Relaxed crystal structures

Mg4ZnS5 (I-4), relaxed in r2SCAN:
{"group": "I-4", "cell": {"a": 8.864, "c": 5.611}, "sites": [["Zn", "2a", 0, 0, 0], ["Mg", "8g", 0.2024, 0.3991, -0.0013], ["S", "8g", 0.096, 0.1951, 0.2407], ["S", "2d", 0, 0.5, 0.75]]}
